Relaxed crystal structures

TiFe2As (I4/mmm), relaxed in r2SCAN:
{"group": "I4/mmm", "cell": {"a": 4.162, "c": 5.625}, "sites": [["Ti", "2a", 0, 0, 0], ["Fe", "4d", 0, 0.5, 0.25], ["As", "2b", 0, 0, 0.5]]}

TiFeCoSi (Fm-3m), relaxed in r2SCAN:
{"group": "Fm-3m", "cell": {"a": 11.391}, "sites": [["Fe", "32f", 0.1255, 0.1255, 0.1255], ["Co", "32f", 0.3754, 0.3754, 0.3754], ["Ti", "4a", 0, 0, 0], ["Ti", "4b", 0.5, 0.5, 0.5], ["Ti", "24d", 0, 0.25, 0.25], ["Si", "8c", 0.25, 0.25, 0.25], ["Si", "24e", 0.2462, 0, 0]]}

Ti3MnFe4Co4Si4 (Fm-3m), relaxed in r2SCAN:
{"group": "Fm-3m", "cell": {"a": 11.302}, "sites": [["Fe", "32f", 0.1262, 0.1262, 0.1262], ["Co", "32f", 0.3734, 0.3734, 0.3734], ["Si", "4a", 0, 0, 0], ["Si", "4b", 0.5, 0.5, 0.5], ["Si", "24d", 0, 0.25, 0.25], ["Mn", "8c", 0.25, 0.25, 0.25], ["Ti", "24e", 0.2474, 0, 0]]}

Ti3VFe4Co4Si4 (Fm-3m), relaxed in r2SCAN:
{"group": "Fm-3m", "cell": {"a": 11.355}, "sites": [["Fe", "32f", 0.1274, 0.1274, 0.1274], ["Co", "32f", 0.3734, 0.3734, 0.3734], ["Si", "4a", 0, 0, 0], ["Si", "4b", 0.5, 0.5, 0.5], ["Si", "24d", 0, 0.25, 0.25], ["V", "8c", 0.25, 0.25, 0.25], ["Ti", "24e", 0.2476, 0, 0]]}

Ti3Fe5Co4Si4 (Fm-3m), relaxed in r2SCAN:
{"group": "Fm-3m", "cell": {"a": 11.329}, "sites": [["Fe", "32f", 0.1271, 0.1271, 0.1271], ["Co", "32f", 0.3745, 0.3745, 0.3745], ["Si", "4a", 0, 0, 0], ["Si", "4b", 0.5, 0.5, 0.5], ["Si", "24d", 0, 0.25, 0.25], ["Fe", "8c", 0.25, 0.25, 0.25], ["Ti", "24e", 0.2472, 0, 0]]}

Ti3MnFe4Co4AlSi3 (Fm-3m), relaxed in r2SCAN:
{"group": "Fm-3m", "cell": {"a": 11.351}, "sites": [["Fe", "32f", 0.1279, 0.1279, 0.1279], ["Co", "32f", 0.3714, 0.3714, 0.3714], ["Al", "4a", 0, 0, 0], ["Al", "4b", 0.5, 0.5, 0.5], ["Si", "24d", 0, 0.25, 0.25], ["Mn", "8c", 0.25, 0.25, 0.25], ["Ti", "24e", 0.2473, 0, 0]]}

Ti3MnFe4Co4AlSi3 (P4/mmm), relaxed in r2SCAN:
{"group": "P4/mmm", "cell": {"a": 3.994, "c": 11.427}, "sites": [["Mn", "1a", 0, 0, 0], ["Al", "1c", 0.5, 0.5, 0], ["Co", "4i", 0, 0.5, 0.1297], ["Si", "2g", 0, 0, 0.25], ["Ti", "2h", 0.5, 0.5, 0.2533], ["Fe", "4i", 0, 0.5, 0.3763], ["Ti", "1b", 0, 0, 0.5], ["Si", "1d", 0.5, 0.5, 0.5]]}

Ti3MnFe4Co4AlSi3 (R3m), relaxed in r2SCAN:
{"group": "R3m", "cell": {"a": 4.01, "c": 39.259}, "sites": [["Ti", "3a", 0, 0, 0], ["Co", "3a", 0, 0, 0.0643], ["Si", "3a", 0, 0, 0.1252], ["Fe", "3a", 0, 0, 0.1877], ["Ti", "3a", 0, 0, 0.2504], ["Fe", "3a", 0, 0, 0.3118], ["Al", "3a", 0, 0, 0.3765], ["Co", "3a", 0, 0, 0.4396], ["Ti", "3a", 0, 0, 0.5009], ["Fe", "3a", 0, 0, 0.5625], ["Si", "3a", 0, 0, 0.6251], ["Co", "3a", 0, 0, 0.6866], ["Mn", "3a", 0, 0, 0.7507], ["Co", "3a", 0, 0, 0.8139], ["Si", "3a", 0, 0, 0.8758], ["Fe", "3a", 0, 0, 0.9375]]}
